Relaxed structures: Sr2ZnO3

In Sr2ZnO3, every Sr atom was replaced by Ca or Ba. Each began in the structure of Sr2ZnO3, and the atoms and the lattice relaxed within its symmetry.

Sr2ZnO3 (Pnma), relaxed in r2SCAN+D3(BJ)-ATM:
{"group": "Pnma", "cell": {"a": 7.202, "b": 3.475, "c": 13.858}, "sites": [["O", "4c", 0.0201, 0.25, 0.5997], ["O", "4c", 0.1364, 0.75, 0.9289], ["O", "4c", 0.1657, 0.25, 0.2332], ["Sr", "4c", 0.0911, 0.25, 0.7827], ["Sr", "4c", 0.2193, 0.25, 0.0489], ["Zn", "4c", 0.1118, 0.25, 0.3756]]}

Ca2ZnO3 (Pnma), relaxed in PBEsol:
{"group": "Pnma", "cell": {"a": 7.01, "b": 3.249, "c": 13.006}, "sites": [["Ca", "4c", 0.1134, 0.25, 0.7774], ["Ca", "4c", 0.1886, 0.25, 0.0571], ["O", "4c", 0.0694, 0.25, 0.5956], ["O", "4c", 0.1398, 0.75, 0.93], ["O", "4c", 0.1431, 0.25, 0.2363], ["Zn", "4c", 0.092, 0.25, 0.3909]]}

Ca2ZnO3 (Pnma), relaxed in r2SCAN:
{"group": "Pnma", "cell": {"a": 7.041, "b": 3.263, "c": 13.081}, "sites": [["Ca", "4c", 0.1133, 0.25, 0.7776], ["Ca", "4c", 0.189, 0.25, 0.0572], ["O", "4c", 0.0678, 0.25, 0.596], ["O", "4c", 0.1409, 0.75, 0.9299], ["O", "4c", 0.1427, 0.25, 0.2366], ["Zn", "4c", 0.092, 0.25, 0.3905]]}

Ca2ZnO3 (Pnma), relaxed in r2SCAN+D3(BJ)-ATM:
{"group": "Pnma", "cell": {"a": 7.03, "b": 3.251, "c": 13.011}, "sites": [["Ca", "4c", 0.1135, 0.25, 0.7779], ["Ca", "4c", 0.1886, 0.25, 0.0574], ["O", "4c", 0.0685, 0.25, 0.5953], ["O", "4c", 0.1405, 0.75, 0.9297], ["O", "4c", 0.1425, 0.25, 0.2367], ["Zn", "4c", 0.0917, 0.25, 0.3913]]}

Ba2ZnO3 (Pnma), relaxed in HSE06:
{"group": "Pnma", "cell": {"a": 7.63, "b": 3.678, "c": 14.667}, "sites": [["Ba", "4c", 0.0804, 0.25, 0.7848], ["Ba", "4c", 0.2349, 0.25, 0.0448], ["O", "4c", 0.0106, 0.75, 0.3969], ["O", "4c", 0.143, 0.75, 0.93], ["O", "4c", 0.1739, 0.25, 0.2356], ["Zn", "4c", 0.1258, 0.25, 0.3694]]}

Ba2ZnO3 (Pnma), relaxed in PBEsol:
{"group": "Pnma", "cell": {"a": 7.543, "b": 3.65, "c": 14.514}, "sites": [["Ba", "4c", 0.0794, 0.25, 0.7857], ["Ba", "4c", 0.2354, 0.25, 0.046], ["O", "4c", 0.009, 0.75, 0.3978], ["O", "4c", 0.1397, 0.75, 0.9301], ["O", "4c", 0.176, 0.25, 0.235], ["Zn", "4c", 0.126, 0.25, 0.3699]]}

Ba2ZnO3 (Pnma), relaxed in r2SCAN:
{"group": "Pnma", "cell": {"a": 7.622, "b": 3.682, "c": 14.66}, "sites": [["Ba", "4c", 0.0794, 0.25, 0.7859], ["Ba", "4c", 0.236, 0.25, 0.0458], ["O", "4c", 0.0124, 0.75, 0.3971], ["O", "4c", 0.1419, 0.75, 0.9299], ["O", "4c", 0.1756, 0.25, 0.2359], ["Zn", "4c", 0.1266, 0.25, 0.3695]]}

Ba2ZnO3 (Pnma), relaxed in r2SCAN+D3(BJ)-ATM:
{"group": "Pnma", "cell": {"a": 7.592, "b": 3.67, "c": 14.606}, "sites": [["Ba", "4c", 0.0792, 0.25, 0.7862], ["Ba", "4c", 0.2353, 0.25, 0.0464], ["O", "4c", 0.0118, 0.75, 0.3974], ["O", "4c", 0.141, 0.75, 0.93], ["O", "4c", 0.176, 0.25, 0.2359], ["Zn", "4c", 0.1262, 0.25, 0.3699]]}

Ba2ZnO3 (Pnma), held on the lattice of Sr2ZnO3, relaxed in HSE06:
{"group": "Pnma", "cell": {"a": 7.242, "b": 3.479, "c": 13.941}, "sites": [["Ba", "4c", 0.0742, 0.25, 0.7895], ["Ba", "4c", 0.2313, 0.25, 0.0509], ["O", "4c", 0.0043, 0.75, 0.4013], ["O", "4c", 0.1317, 0.75, 0.9306], ["O", "4c", 0.1833, 0.25, 0.2357], ["Zn", "4c", 0.1231, 0.25, 0.3739]]}

Ba2ZnO3 (Pnma), held on the lattice of Sr2ZnO3, relaxed in PBEsol:
{"group": "Pnma", "cell": {"a": 7.183, "b": 3.462, "c": 13.812}, "sites": [["Ba", "4c", 0.0708, 0.25, 0.7903], ["Ba", "4c", 0.2329, 0.25, 0.0512], ["O", "4c", 0.0042, 0.75, 0.4018], ["O", "4c", 0.1291, 0.75, 0.9312], ["O", "4c", 0.1873, 0.25, 0.2355], ["Zn", "4c", 0.1244, 0.25, 0.3741]]}

Ba2ZnO3 (Pnma), held on the lattice of Sr2ZnO3, relaxed in r2SCAN:
{"group": "Pnma", "cell": {"a": 7.222, "b": 3.485, "c": 13.917}, "sites": [["Ba", "4c", 0.0715, 0.25, 0.7905], ["Ba", "4c", 0.2329, 0.25, 0.0514], ["O", "4c", 0.0068, 0.75, 0.4013], ["O", "4c", 0.131, 0.75, 0.9313], ["O", "4c", 0.1861, 0.25, 0.2364], ["Zn", "4c", 0.1242, 0.25, 0.374]]}

Ba2ZnO3 (Pnma), held on the lattice of Sr2ZnO3, relaxed in r2SCAN+D3(BJ)-ATM:
{"group": "Pnma", "cell": {"a": 7.202, "b": 3.474, "c": 13.858}, "sites": [["Ba", "4c", 0.071, 0.25, 0.7907], ["Ba", "4c", 0.2328, 0.25, 0.0517], ["O", "4c", 0.0065, 0.75, 0.4016], ["O", "4c", 0.1305, 0.75, 0.9314], ["O", "4c", 0.1867, 0.25, 0.2365], ["Zn", "4c", 0.124, 0.25, 0.3744]]}
